Relaxed structures: amorphous SiO2/HfO2 with an oxide layer of 75% Li and 25% Ti

Each slab has the added oxide between SiO2 below and HfO2 above. Learned potentials melted, quenched and relaxed it. DFT then relaxed only its middle, for up to 12 steps.

A slab (Hf24Li6O103Si24Ti2), relaxed in r2SCAN:
159
Lattice="10.5 0 0 0 10.5 0 0 0 27" pbc="T T F"
O 7.79 6.24 5.02
O 10.41 6.859 5.01
O 4.939 6.402 5.072
O 6.233 4.165 5.245
O 9.533 4.225 5.35
O 2.525 7.428 5.395
O 0.733 9.463 5.381
O 2.498 0.951 5.56
O 7.831 2.153 5.642
Si 6.339 5.727 5.575
Si 9.263 5.832 5.603
O 10.414 1.648 5.666
Si 0.988 7.881 5.73
O 5.089 1.95 5.804
Si 1.001 0.464 6.008
Si 6.422 2.822 6.112
Si 9.294 2.764 6.076
Si 3.802 6.824 6.187
Si 3.625 1.691 6.471
O 2.949 3.075 6.958
O 3.467 5.588 7.22
O 6.349 5.993 7.182
O 9.305 6.053 7.227
O 4.55 7.909 7.152
O 0.857 7.606 7.333
O 0.977 0.293 7.614
O 1.061 4.887 7.569
O 3.947 0.714 7.705
O 9.174 3.035 7.699
O 6.599 3.22 7.699
O 7.126 8.416 7.657
Si 2.572 4.368 7.832
Si 5.906 7.375 7.887
Si 0.24 6.236 7.963
O 9.079 9.995 8.345
O 6.504 0.295 8.45
Si 7.905 3.385 8.677
Si 7.565 9.588 8.676
Si 0.042 10.477 8.893
Si 4.951 0.632 8.966
O 3.116 4.139 9.323
O 5.6 7.144 9.444
O 7.961 4.829 9.482
O 0.284 6.393 9.538
O 0.084 1.411 9.612
O 4.747 2.023 9.805
O 7.964 2.318 9.944
O 4.454 9.916 9.921
O 0.483 9.36 9.99
O 7.357 8.966 10.202
O 0.509 3.834 10.254
Si 3.692 3.115 10.435
Si 6.353 7.785 10.708
Si 0.686 2.251 10.841
Si 0.421 5.35 10.762
O 2.36 2.337 11.025
Si 8.048 5.267 11.067
O 7.129 6.559 11.435
Si 4.042 9.497 11.447
Si 8.295 2.483 11.537
O 2.537 8.867 11.539
Si 1.003 9.478 11.536
O 4.453 3.902 11.61
O 9.54 5.646 11.572
O 1.707 5.77 11.638
O 5.211 8.309 11.774
O 0.999 0.555 11.909
O 9.907 2.459 11.926
O 7.668 3.953 11.94
O 4.161 0.167 12.5
O 7.668 1.399 12.536
Li 2.675 1.254 12.595
O 0.116 8.688 12.689
Li 5.727 0.932 12.904
Si 2.06 5.627 13.208
Li 0.179 1.403 13.372
Li 5.127 7.196 13.356
O 2.455 4.062 13.515
Hf 4.703 4.291 13.552
O 3.455 6.337 13.658
O 5.915 2.795 13.869
O 0.749 6.116 14.014
O 6.061 5.686 14.13
O 1.891 1.561 14.324
Hf 10.239 7.728 14.399
Hf 7.509 1.868 14.555
O 6.461 0.198 14.707
O 9.515 1.244 14.774
Li 1.948 10.267 14.821
Ti 2.27 3.038 15.189
Li 3.052 7.319 15.262
O 1.403 8.36 15.31
O 4.063 3.559 15.389
O 8.57 6.751 15.475
O 7.959 3.694 15.738
Hf 7.03 5.505 15.826
O 9.139 9.126 15.782
O 1.13 4.278 15.946
Ti 9.604 0.37 16.313
O 4.806 8.57 16.288
O 1.004 0.043 16.424
Hf 5.925 10.35 16.559
O 7.827 1.185 16.71
O 5.037 5.471 16.693
O 2.689 2.271 16.999
O 5.157 1.504 17.114
Hf 4.596 3.41 17.36
O 2.704 6.985 17.377
O 10.474 6.975 17.413
Hf 8.572 7.956 17.434
Hf 1.333 8.575 17.352
Hf 1.217 5.311 17.549
O 6.934 6.778 17.52
Hf 8.449 2.971 17.617
O 10.107 1.686 17.706
Hf 4.845 7.192 17.656
Hf 1.531 1.165 18.005
O 6.614 3.867 18.041
O 6.899 9.342 17.995
O 9.977 4.311 18.126
O 10.029 9.417 18.148
O 2.999 4.436 18.189
O 2.739 9.846 18.152
O 1.306 2.855 19.726
O 4.804 2.853 19.726
O 8.305 2.854 19.727
O 1.303 8.104 19.727
O 4.805 8.104 19.729
O 8.305 8.104 19.729
O 1.306 0.129 19.922
O 4.808 0.129 19.922
O 8.305 0.128 19.927
O 1.308 5.38 19.919
O 4.804 5.379 19.923
O 8.306 5.377 19.926
Hf 3.056 4.265 20.211
Hf 6.554 4.266 20.211
Hf 10.057 4.266 20.21
Hf 3.055 9.516 20.211
Hf 6.555 9.515 20.216
Hf 10.056 9.515 20.214
Hf 1.307 1.602 21.309
Hf 4.806 1.6 21.309
Hf 8.305 1.6 21.311
Hf 1.307 6.849 21.309
Hf 4.805 6.85 21.312
Hf 8.306 6.85 21.312
O 3.057 0.453 21.736
O 6.555 0.453 21.74
O 10.056 0.453 21.736
O 3.055 2.893 21.682
O 6.551 2.892 21.682
O 10.056 2.892 21.68
O 3.056 5.702 21.738
O 6.554 5.703 21.736
O 10.059 5.7 21.735
O 3.052 8.143 21.681
O 6.555 8.142 21.687
O 10.056 8.14 21.684

A slab (Hf24Li6O103Si24Ti2), relaxed in r2SCAN:
159
Lattice="10.5 0 0 0 10.5 0 0 0 28" pbc="T T F"
O 8.519 3.264 5.444
O 7.074 5.351 5.373
O 4.987 6.878 5.533
O 9.658 9.838 5.564
O 0.181 1.954 5.712
O 0.359 4.674 5.725
O 10.15 7.222 5.736
O 5.812 2.971 5.811
O 3.707 4.437 5.848
O 2.232 6.563 5.803
O 7.643 7.976 5.814
Si 7.146 3.866 6.041
Si 6.57 6.749 6.023
Si 9.993 3.36 6.135
Si 3.713 6.039 6.196
Si 9.18 8.419 6.24
Si 0.732 6.16 6.304
Si 0.029 0.477 6.364
O 3.584 1.677 6.456
Si 4.358 3.107 6.545
O 1.559 10.446 6.572
Si 2.772 0.63 7.414
O 6.54 6.491 7.612
O 9.819 3.483 7.747
O 7.267 3.893 7.666
O 9.779 0.637 7.808
O 3.912 6.239 7.8
O 0.684 6.24 7.934
O 9.44 8.628 7.859
O 3.672 9.899 8.016
O 4.418 3.445 8.115
O 2.139 1.494 8.643
Si 8.556 4.02 8.621
Si 5.299 6.483 8.623
O 8.817 5.601 8.944
Si 9.726 9.904 8.885
Si 10.322 6.17 9.343
O 5.029 7.998 9.298
O 0.787 9.689 9.308
Si 4.385 9.502 9.428
Si 4.49 3.866 9.64
O 5.354 5.272 9.725
O 5.544 0.045 9.906
Si 1.813 0.333 9.854
O 8.362 3.136 9.967
O 2.967 3.937 10.15
O 8.951 10.496 10.15
O 0.581 5.065 10.283
O 10.195 7.458 10.39
O 3.113 10.005 10.36
O 5.159 2.674 10.473
Si 2.021 4.881 11.017
O 0.933 0.989 11.057
Si 5.504 1.204 11.055
O 2.833 6.272 11.144
Si 9.908 0.456 11.413
Si 8.057 2.654 11.495
O 6.985 1.448 11.624
Si 0.155 8.066 11.882
O 1.73 8.428 11.918
O 9.358 1.818 12.094
O 4.524 0.757 12.244
Si 2.996 7.463 12.247
O 4.441 8.126 12.242
O 9.934 9.539 12.218
O 7.676 3.933 12.381
O 1.696 4.279 12.496
Li 1.258 2.373 13.08
Li 10.437 5.235 13.105
O 10.283 7.111 13.119
O 4.449 4.331 13.226
Ti 6.288 4.65 13.464
Si 3.883 0.644 13.729
O 6.483 6.404 13.669
O 2.694 6.788 13.724
O 2.307 0.929 13.751
Hf 5.702 8.25 13.874
Li 8.98 8.953 13.948
O 7.149 9.46 13.882
Ti 2.851 4.83 14.064
O 4.159 9.711 14.495
O 4.787 1.606 14.671
O 0.652 9.214 14.719
O 0.179 2.241 14.835
O 0.93 5.224 14.828
Li 6.747 0.537 14.919
O 6.458 3.773 14.993
O 2.621 3.356 15.131
Hf 1.002 7.305 15.13
Hf 1.051 0.475 15.41
O 4.087 5.281 15.622
Hf 4.628 3.284 15.723
O 5.409 8.102 15.883
Hf 0.43 3.724 16.053
O 10.015 7.032 16.357
O 2.476 7.273 16.528
O 9.971 0.3 16.62
O 2.642 0.406 16.732
Hf 4.454 9.792 16.653
O 6.082 0.38 16.798
O 9.152 4.312 16.81
O 6.581 5.638 16.99
Hf 4.807 6.504 17.002
O 4.377 2.701 17.582
Si 7.739 4.677 17.584
O 1.292 3.038 17.707
O 7.108 3.261 18.001
O 4.222 8.454 18.102
Hf 9.725 6.996 18.297
Hf 6.201 1.587 18.419
Hf 2.632 1.698 18.407
O 8.457 8.526 18.406
Hf 9.703 10.121 18.386
Hf 2.384 7.443 18.549
O 0.653 8.56 18.491
O 4.039 5.968 18.752
O 4.403 0.597 18.937
O 8.266 5.582 18.867
O 0.962 5.972 18.91
O 7.942 0.631 18.958
O 0.961 0.667 19.001
Li 10.167 3.129 19.096
Li 6.654 8.466 19.148
O 2.694 1.906 20.573
O 6.199 1.902 20.573
O 9.697 1.905 20.576
O 2.693 7.156 20.575
O 6.198 7.153 20.57
O 9.699 7.154 20.57
O 2.697 4.627 20.77
O 6.197 4.625 20.763
O 9.698 4.625 20.772
O 2.696 9.878 20.772
O 6.198 9.874 20.766
O 9.696 9.877 20.767
Hf 0.945 0.492 21.059
Hf 4.448 0.49 21.055
Hf 7.947 0.492 21.057
Hf 0.948 5.742 21.058
Hf 4.447 5.741 21.054
Hf 7.948 5.74 21.053
Hf 2.697 3.154 22.159
Hf 6.197 3.155 22.156
Hf 9.696 3.154 22.162
Hf 2.696 8.405 22.16
Hf 6.197 8.403 22.156
Hf 9.696 8.403 22.156
O 0.947 1.86 22.534
O 4.446 1.858 22.528
O 7.947 1.859 22.532
O 0.945 7.109 22.533
O 4.449 7.107 22.528
O 7.948 7.109 22.526
O 0.947 4.302 22.586
O 4.448 4.3 22.581
O 7.943 4.302 22.583
O 4.448 9.549 22.582
O 0.944 9.552 22.584
O 7.946 9.551 22.583

A slab (Hf24Li6O103Si24Ti2), relaxed in r2SCAN:
159
Lattice="10.5 0 0 0 10.5 0 0 0 28" pbc="T T F"
O 1.726 0.815 5.376
O 8.563 4.352 5.43
O 8.873 7.211 5.509
O 9.904 9.843 5.497
O 4.494 1.259 5.575
O 7.326 1.817 5.7
O 9.898 2.016 5.734
O 2.766 3.223 5.757
Si 0.227 0.651 6.038
O 5.592 3.574 5.981
O 6.58 5.995 6.038
Si 2.967 1.622 6.068
Si 8.563 2.838 6.115
Si 8.208 5.837 6.085
Si 5.797 2.002 6.243
O 1.761 5.754 6.262
Si 9.53 8.482 6.325
Si 2.728 4.519 6.711
Si 5.654 4.928 6.847
O 0.451 7.987 6.879
O 4.114 5.325 6.972
Si 1.43 6.865 7.413
O 8.553 8.902 7.538
O 0.432 0.506 7.654
O 2.876 1.287 7.662
O 8.455 3.114 7.729
O 8.64 5.703 7.656
O 5.712 1.647 7.814
O 4.468 9.681 7.847
O 2.737 7.598 8.043
O 2.188 3.916 8.126
O 6.353 4.644 8.293
Si 7.969 4.474 8.503
Si 5.372 0.304 8.603
Si 1.719 0.686 8.637
O 0.811 6.047 8.665
Si 3.457 8.807 8.779
Si 8.082 9.222 9.036
O 6.681 10.021 8.956
O 2.285 9.796 9.187
Si 1.45 4.725 9.376
O 9.148 10.259 9.655
O 4.835 0.882 10.004
O 0.932 1.127 10.02
O 8.3 4.633 10.049
O 8.1 7.872 10.004
O 0.239 3.885 10.082
O 4.306 8.454 10.119
O 2.525 5.159 10.426
Li 4.014 4.184 10.637
Si 10.355 0.044 10.72
Li 10.287 7.532 10.986
Si 9.527 4.316 11.098
O 0.442 9.19 11.306
Si 5.389 1.129 11.505
Si 7.509 7.625 11.534
Si 4.857 8.837 11.588
O 6.563 6.306 11.715
O 6.471 8.865 11.689
O 6.972 1.21 11.807
O 4.861 2.641 11.776
O 9.585 0.708 12.031
O 8.886 3.157 12.018
O 10.037 5.589 11.974
Li 2.069 5.457 12.18
O 4.569 10.355 12.232
Si 8.392 1.698 12.532
O 3.806 4.749 12.508
O 8.689 7.686 12.638
O 4.242 7.752 12.596
Ti 5.225 6.078 12.966
Li 10.461 9.721 13.085
Si 4.525 3.44 13.17
Li 2.849 9.582 13.431
Ti 9.713 6.503 13.812
O 1.474 0.04 13.902
O 5.67 4.337 13.918
O 1.069 6.854 14.008
O 8.187 1.637 14.123
O 3.981 2.281 14.115
O 9.293 4.962 14.544
O 5.757 6.733 14.489
Li 4.964 8.373 14.451
O 3.266 5.653 14.944
O 3.194 8.346 14.973
Si 2.32 6.957 15.062
Si 0.792 0.269 15.295
O 9.856 9.9 15.3
O 0.208 1.755 15.628
O 9.014 7.26 15.553
Hf 5.03 5.215 15.88
Hf 8.787 1.511 16.049
Hf 4.297 1.815 16.027
O 5.724 3.179 16.199
Hf 8.676 5.263 16.412
O 2.877 3.027 16.531
O 4.614 10.327 16.509
O 6.804 5.897 16.65
O 1.841 7.149 16.616
O 1.773 10.252 16.573
O 7.364 10.435 16.593
Hf 8.851 8.932 16.823
O 8.24 3.291 16.88
O 4.539 6.969 16.973
Hf 3.442 8.708 17.109
O 9.631 0.409 17.687
O 10.014 5.632 17.737
O 4.775 4.606 18.065
O 10.272 8.485 18.12
O 4.808 1.848 18.177
Hf 6.492 3.337 18.219
Hf 6.019 10.481 18.194
Hf 3.091 3.37 18.405
Hf 0.925 6.761 18.366
Hf 6.039 6.882 18.372
O 7.425 8.403 18.407
Hf 0.857 10.409 18.409
O 4.913 8.795 18.568
O 2.162 5.118 18.838
O 2.193 8.664 18.783
O 7.256 1.546 18.853
O 2.075 1.564 18.855
O 7.268 5.131 18.912
O 0.878 3.341 20.478
O 6.127 3.341 20.485
O 0.876 6.842 20.48
O 6.125 6.843 20.485
O 0.875 10.34 20.479
O 6.124 10.342 20.485
O 3.406 3.342 20.678
O 8.655 3.342 20.682
O 3.404 6.841 20.679
O 8.653 6.845 20.683
O 3.403 10.342 20.679
O 8.652 10.343 20.682
Hf 2.292 1.592 20.962
Hf 7.541 1.593 20.97
Hf 2.293 5.09 20.963
Hf 7.543 5.093 20.969
Hf 2.291 8.591 20.963
Hf 7.539 8.593 20.972
Hf 4.878 3.34 22.069
Hf 10.13 3.341 22.066
Hf 4.876 6.84 22.069
Hf 10.129 6.842 22.066
Hf 4.875 10.341 22.07
Hf 10.128 10.341 22.066
O 0.923 1.593 22.434
O 6.172 1.591 22.442
O 0.924 5.09 22.434
O 6.173 5.091 22.439
O 0.923 8.592 22.437
O 6.171 8.591 22.444
O 3.731 1.592 22.492
O 8.983 1.593 22.495
O 3.732 5.091 22.493
O 8.985 5.094 22.494
O 3.731 8.591 22.491
O 8.984 8.594 22.495

A slab (Hf24Li6O103Si24Ti2), relaxed in r2SCAN:
159
Lattice="10.5 0 0 0 10.5 0 0 0 28" pbc="T T F"
O 9.453 1.031 5.376
O 2.692 1.472 5.389
O 0.976 9.902 5.368
O 3.265 4.152 5.611
O 4.354 6.725 5.635
O 9.105 8.671 5.575
O 3.424 9.337 5.561
O 8.498 3.562 5.758
Si 9.963 10.041 5.888
O 0.69 3.065 6.007
O 5.934 4.643 6.046
Si 2.359 10.477 5.983
Si 2.338 2.895 6.139
O 8.193 6.123 6.102
Si 9.647 2.476 6.171
Si 4.397 5.188 6.249
Si 4.208 8.184 6.381
Si 7.524 4.675 6.486
Si 8.807 7.499 6.708
O 5.645 8.907 6.66
O 9.979 10.101 7.51
O 2.252 0.192 7.616
O 10.143 7.243 7.571
O 9.347 2.107 7.734
O 2.799 2.696 7.695
O 3.351 7.867 7.735
O 3.961 5.355 7.818
O 7.769 8.031 7.815
Si 6.704 9.219 7.845
O 7.481 0.161 7.862
O 7.533 4.379 8.073
Si 9.003 0.622 8.291
Si 2.952 1.328 8.56
Si 3.072 6.487 8.57
O 1.5 6.109 8.703
O 4.458 0.77 8.824
Li 8.983 3.978 8.991
Si 0.106 6.831 9.027
Li 5.708 4.173 9.066
O 5.93 9.112 9.25
O 0.234 8.208 9.841
O 9.347 0.698 9.863
O 9.648 5.793 9.898
O 3.58 6.828 10.049
Si 5.038 10.259 9.96
O 2.475 1.683 10.081
O 4.355 3.65 10.163
O 3.89 9.441 10.769
O 6.003 0.701 10.856
Si 3.281 2.866 10.975
Si 3.467 7.936 11.236
Si 0.411 8.354 11.444
Si 9.732 0.695 11.454
O 2.027 3.786 11.544
Si 9.341 5.81 11.551
O 7.759 5.557 11.834
O 1.931 7.987 11.78
O 0.075 9.869 11.849
O 0.047 2.007 11.923
O 9.893 7.245 12.094
O 8.335 0.605 12.229
O 10.138 4.566 12.169
Si 6.73 0.42 12.278
O 3.907 2.279 12.414
O 4.37 7.28 12.373
Si 0.735 3.399 12.453
Li 3.665 5.496 12.718
O 6.316 9.459 12.734
O 5.54 4.287 12.973
Si 6.873 5.255 13.207
O 6.343 1.66 13.284
Si 5.097 2.73 13.418
O 6.523 6.62 13.935
O 1.175 3.374 14.012
Hf 5.304 8.237 13.954
O 7.813 4.294 14.111
O 2.321 5.914 14.163
O 3.241 8.897 14.201
O 4.791 2.645 14.992
Li 7.245 1.526 15.147
O 10.14 5.303 15.141
Ti 2.596 7.569 15.188
Si 8.876 4.274 15.304
Ti 1.617 4.698 15.295
O 5.685 9.646 15.306
O 9.14 2.695 15.591
O 4.32 7.026 15.591
Li 2.54 10.378 15.676
O 3 4.053 16.451
O 1.957 8.767 16.537
O 1.546 6.403 16.558
O 8.311 4.944 16.69
O 1.288 1.017 16.823
O 6.421 1.209 16.939
Hf 4.78 2.66 17.017
O 6.557 7.793 17.078
O 0.556 4.111 17.154
O 5.752 4.461 17.177
Hf 5.441 9.702 17.181
O 3.922 0.585 17.293
Hf 10.223 2.18 17.254
Hf 10.094 6.059 17.275
Li 0.083 9.618 17.292
Hf 5.042 6.395 17.38
O 9.505 7.973 17.473
O 9.207 0.456 17.66
O 4.162 8.345 18.064
Hf 2.236 7.785 18.343
Hf 2.2 4.342 18.406
Hf 2.335 0.935 18.525
O 8.732 2.861 18.516
Hf 7.404 4.413 18.525
O 3.45 5.961 18.494
Hf 7.606 1.128 18.585
O 3.479 2.741 18.591
Hf 7.833 7.754 18.588
O 8.781 5.953 18.87
O 6.724 9.697 18.894
O 0.985 2.479 19.014
O 6.223 2.688 19.03
O 0.946 6.138 18.98
O 6.304 6.207 19.047
O 1.364 9.613 18.991
O 2.251 0.888 20.666
O 7.501 0.888 20.668
O 2.25 4.382 20.664
O 7.5 4.384 20.669
O 2.249 7.887 20.662
O 7.498 7.886 20.667
O 4.972 0.883 20.856
O 10.223 0.891 20.863
O 4.972 4.38 20.861
O 10.221 4.386 20.86
O 4.971 7.882 20.858
O 10.221 7.887 20.862
Hf 6.09 2.632 21.149
Hf 0.835 6.136 21.146
Hf 6.086 6.132 21.15
Hf 0.837 9.638 21.148
Hf 6.088 9.634 21.149
Hf 0.84 2.639 21.151
Hf 3.505 0.882 22.25
Hf 3.499 7.881 22.247
Hf 8.753 0.887 22.253
Hf 3.502 4.38 22.25
Hf 8.753 4.385 22.253
Hf 8.75 7.885 22.252
O 2.209 2.636 22.626
O 7.459 2.636 22.626
O 2.205 6.137 22.617
O 7.455 6.139 22.624
O 2.207 9.633 22.621
O 7.456 9.636 22.624
O 4.652 2.629 22.675
O 9.901 2.639 22.679
O 4.646 6.13 22.674
O 9.897 6.135 22.675
O 4.649 9.632 22.671
O 9.898 9.638 22.674

A slab (Hf24Li6O103Si24Ti2), relaxed in r2SCAN:
159
Lattice="10.5 0 0 0 10.5 0 0 0 28" pbc="T T F"
O 9.097 1.572 5.319
O 8.231 4.339 5.407
O 7.171 6.848 5.409
O 8.261 9.441 5.464
O 0.413 10.182 5.708
Si 9.341 0.075 5.97
Si 8.939 3.014 6.111
O 5.529 4.785 6.079
Si 7.1 5.345 6.089
Si 7.196 8.347 6.097
O 5.653 8.899 6.114
O 3.192 10.084 6.06
O 5.599 0.946 6.293
O 2.897 3.779 6.532
O 10.487 3.394 6.622
Si 4.717 10.113 6.68
Si 1.708 10.411 6.692
O 1.726 1.472 7.13
O 7.702 2.66 7.134
Si 4.393 4.19 7.138
Si 1.526 3.075 7.196
Si 6.295 1.896 7.431
O 9.164 0.213 7.587
O 7.541 5.536 7.649
O 7.702 8.119 7.626
O 5.116 2.912 7.833
O 1.435 9.415 7.948
O 4.487 10.1 8.289
O 4.138 5.215 8.37
O 6.744 0.899 8.623
Si 7.386 6.855 8.593
O 1.603 3.578 8.729
Si 8.28 0.438 8.908
O 5.848 6.997 9.091
Si 1.601 9.212 9.551
O 9.145 1.572 9.66
Si 4.984 5.711 9.67
O 8.414 6.714 9.802
O 8.152 9.707 9.946
Si 4.353 10.016 9.905
O 6.024 4.466 10.01
O 3.153 8.884 10.02
O 0.746 7.937 10.054
Si 1.137 3.939 10.21
O 1.236 0.145 10.262
O 10.035 3.848 10.391
O 3.692 0.839 10.643
O 5.66 9.576 10.721
O 1.459 5.423 10.762
Si 9.224 2.559 10.894
O 1.908 2.764 11.047
O 4.2 6.049 10.993
Si 2.171 1.148 11.161
Si 0.822 6.857 11.289
Si 7.217 9.58 11.293
O 7.745 2.922 11.398
Si 6.649 4.109 11.444
Si 8.295 6.718 11.416
Li 3.638 7.725 11.538
O 7.467 5.424 11.927
O 9.836 6.645 11.922
O 7.534 8.07 11.903
O 9.937 1.98 12.222
Li 3.555 4.819 12.203
O 7.509 0.162 12.408
O 5.523 3.427 12.405
O 1.819 7.415 12.402
O 1.743 0.872 12.724
O 3.845 8.89 13.001
Li 8.152 1.83 13.212
Si 0.457 1.582 13.44
O 4.521 1.007 13.594
Si 4.782 2.634 13.656
O 3.375 3.451 13.652
Si 4.543 9.911 14.03
Li 7.771 10.078 14.11
Hf 2.316 7.984 14.297
O 0.861 2.885 14.381
O 6.739 5.739 14.422
O 10.007 0.805 14.497
O 2.396 5.932 14.59
O 0.732 9.006 14.637
O 6.014 9.568 14.663
Li 6.468 7.532 14.821
O 8.532 2.977 14.854
O 5.692 2.927 14.957
Ti 2.249 4.199 14.993
Ti 7.274 4.377 15.26
O 3.669 9.325 15.362
Hf 10.017 2.286 16.055
O 3.418 3.781 16.322
O 8.681 5.208 16.399
Hf 0.326 9.606 16.501
O 1.23 0.988 16.565
O 0.92 4.439 16.556
O 1.483 7.669 16.605
O 6.343 7.859 16.715
O 6.501 0.973 16.765
Hf 5.357 9.703 16.789
O 4.024 0.887 16.912
O 6.291 4.377 16.896
O 9.253 0.394 16.955
O 9.385 8.116 17.028
Hf 5.134 2.596 17.051
Hf 10.35 6.229 17.127
Li 5.37 6.111 17.274
O 8.937 2.801 17.775
O 3.645 6.027 17.983
Hf 2.45 1.036 18.181
Hf 7.836 1.053 18.214
Hf 2.464 4.325 18.157
Hf 7.693 7.747 18.197
O 4.069 9.071 18.158
Hf 7.822 4.493 18.251
Hf 2.672 7.722 18.267
O 1.33 9.649 18.495
O 3.778 2.777 18.558
O 6.873 9.645 18.597
O 1.253 2.635 18.7
O 6.536 2.648 18.722
O 1.185 6.072 18.704
O 9.08 6.113 18.662
O 6.544 6.145 18.751
O 2.438 0.876 20.339
O 7.69 0.883 20.346
O 2.441 4.379 20.34
O 7.691 4.373 20.346
O 2.44 7.877 20.344
O 7.689 7.878 20.345
O 5.162 0.879 20.535
O 10.411 0.877 20.535
O 5.163 4.377 20.539
O 10.413 4.379 20.537
O 5.163 7.877 20.539
O 10.411 7.878 20.538
Hf 1.027 2.628 20.821
Hf 6.28 2.628 20.831
Hf 1.028 6.129 20.827
Hf 6.277 6.127 20.829
Hf 1.028 9.628 20.825
Hf 6.277 9.629 20.826
Hf 3.691 0.876 21.924
Hf 8.943 0.877 21.929
Hf 3.69 4.375 21.927
Hf 8.943 4.377 21.93
Hf 3.692 7.876 21.928
Hf 8.942 7.877 21.929
O 2.397 2.628 22.294
O 7.648 2.631 22.309
O 10.091 2.626 22.35
O 2.397 6.128 22.302
O 7.648 6.129 22.301
O 2.397 9.632 22.299
O 7.647 9.631 22.299
O 4.838 2.625 22.353
O 4.838 6.126 22.353
O 10.089 6.127 22.353
O 4.838 9.627 22.35
O 10.089 9.628 22.353

A slab (Hf24Li6O103Si24Ti2), relaxed in r2SCAN:
159
Lattice="10.5 0 0 0 10.5 0 0 0 28" pbc="T T F"
O 8.393 4.509 5.213
O 8.244 7.063 5.203
O 7.973 9.884 5.287
O 0.347 5.81 5.424
O 7.394 2.097 5.555
O 5.726 4.216 5.688
O 3.001 4.612 5.717
Si 9.213 5.822 5.739
O 9.852 1.128 5.891
Si 7.237 3.66 5.991
Si 8.273 8.459 6.044
Si 8.248 0.815 6.063
O 0.649 3.451 6.134
Si 1.443 4.853 6.227
O 4.195 2.248 6.324
Si 4.308 3.884 6.411
O 9.821 8.393 6.481
Si 0.405 1.994 6.771
O 1.873 1.411 7.022
O 1.326 9.439 7.291
Si 3.43 1.327 7.411
O 9.158 5.789 7.366
O 7.431 8.527 7.46
O 3.8 10.243 7.516
O 7.784 0.582 7.617
O 7.485 3.846 7.604
O 1.698 5.361 7.758
Si 0.031 8.687 7.884
O 4.382 4.26 8.015
O 3.086 7.684 8.078
Si 2.68 9.255 8.139
O 10.147 2.132 8.167
Si 8.338 4.94 8.462
Si 7.905 9.722 8.498
Si 1.965 6.646 8.697
O 0.535 7.417 8.754
O 9.495 9.501 8.828
O 3.798 1.893 8.884
O 1.798 3.432 9.173
Si 3.507 3.454 9.276
Si 0.224 3.128 9.354
O 9.562 4.294 9.362
O 7.315 5.669 9.455
O 2.574 9.604 9.723
O 7.095 10.186 9.842
O 2.336 6.176 10.177
Li 7.767 1.56 10.391
O 6.546 7.844 10.545
O 3.973 3.734 10.724
O 0.096 2.385 10.776
Si 7.048 6.339 10.907
Si 6.384 9.336 11.073
Si 3.217 9.521 11.201
O 4.84 9.823 11.256
O 5.801 5.749 11.728
Si 2.351 6.585 11.744
O 8.376 6.244 11.782
O 3.043 8.052 11.848
O 8.309 2.143 12.043
O 2.309 0.079 12.061
Si 9.847 2.546 12.205
Li 3.117 3.372 12.275
O 10.106 9.738 12.309
O 0.879 6.594 12.378
O 7.314 9.591 12.376
O 3.241 5.499 12.554
Si 0.915 0.011 12.949
O 9.983 4.015 12.88
Si 4.827 5.378 12.943
Li 7.048 3.019 13.128
O 0.302 1.536 13.153
Hf 9.739 5.945 13.184
Si 8.747 9.485 13.194
O 5.204 3.822 13.306
O 8.912 7.991 13.816
O 2.961 2.563 14.192
Li 3.264 0.506 14.296
O 4.944 6.24 14.295
O 1.415 9.848 14.316
O 8.602 0.115 14.358
O 5.173 1.024 14.353
Ti 4.555 2.788 14.704
Li 9.92 1.483 14.816
O 7.456 5.968 14.848
O 7.105 2.571 15.036
O 10.039 6.044 15.247
Hf 6.771 0.493 15.364
Ti 8.518 7.248 15.582
O 9.628 3.15 15.925
O 7.555 9.034 16.008
O 3.236 0.228 16.141
Hf 5.726 5.87 16.055
O 4.634 4.057 16.212
O 0.305 0.709 16.327
Si 8.09 2.891 16.3
Hf 1.673 9.58 16.381
O 2.187 7.558 16.496
O 10.042 8.202 16.519
O 4.971 7.617 16.753
O 8.046 1.342 16.942
O 5.754 0.029 17.027
Hf 0.727 6.245 17.038
O 1.748 4.464 17.105
Hf 9.274 9.993 17.124
Hf 0.753 2.594 17.156
O 7.379 4.047 17.197
O 7.432 6.755 17.188
O 2.602 2.101 17.816
Hf 6.488 8.603 17.786
Hf 3.998 0.529 18.014
Hf 3.641 3.906 18.094
O 2.67 9.486 18.208
Hf 3.375 7.596 18.275
O 9.798 5.643 18.377
O 4.545 5.755 18.392
O 0.17 9.778 18.448
O 4.933 2.403 18.595
O 8.008 9.608 18.631
Hf 7.939 5.247 18.69
O 10.389 2.383 18.766
Li 7.463 0.963 18.887
O 1.631 6.644 18.856
O 5.025 9.19 19.012
O 6.854 6.746 19.642
O 8.605 3.847 20.034
O 9.241 7.681 20.02
O 3.565 4.15 20.227
O 6.196 0.769 20.336
O 6.093 4.216 20.346
Hf 9.99 9.68 20.301
O 3.582 0.771 20.387
O 8.903 0.873 20.365
O 3.632 7.62 20.351
O 0.811 4.243 20.57
Hf 0.141 6.239 20.553
Hf 5.072 2.497 20.723
Hf 10.24 2.441 20.83
Hf 5.178 6.03 20.753
O 0.882 0.584 20.894
O 0.904 8.188 21.1
Hf 4.979 9.71 21.065
Hf 7.753 7.452 21.424
O 5.778 7.979 21.554
Hf 7.665 4.144 21.748
O 9.057 5.876 21.76
Hf 7.532 0.83 21.901
Hf 2.358 4.246 21.872
O 8.492 9.351 21.863
Hf 2.458 0.966 22.033
Hf 2.599 7.593 22.009
O 6.426 2.583 22.231
O 3.705 2.567 22.263
O 6.627 5.818 22.25
O 3.784 5.858 22.272
O 1.329 6.001 22.314
O 8.901 2.5 22.382
O 1.228 2.576 22.435
O 3.159 9.548 22.458
O 5.916 10.387 22.64
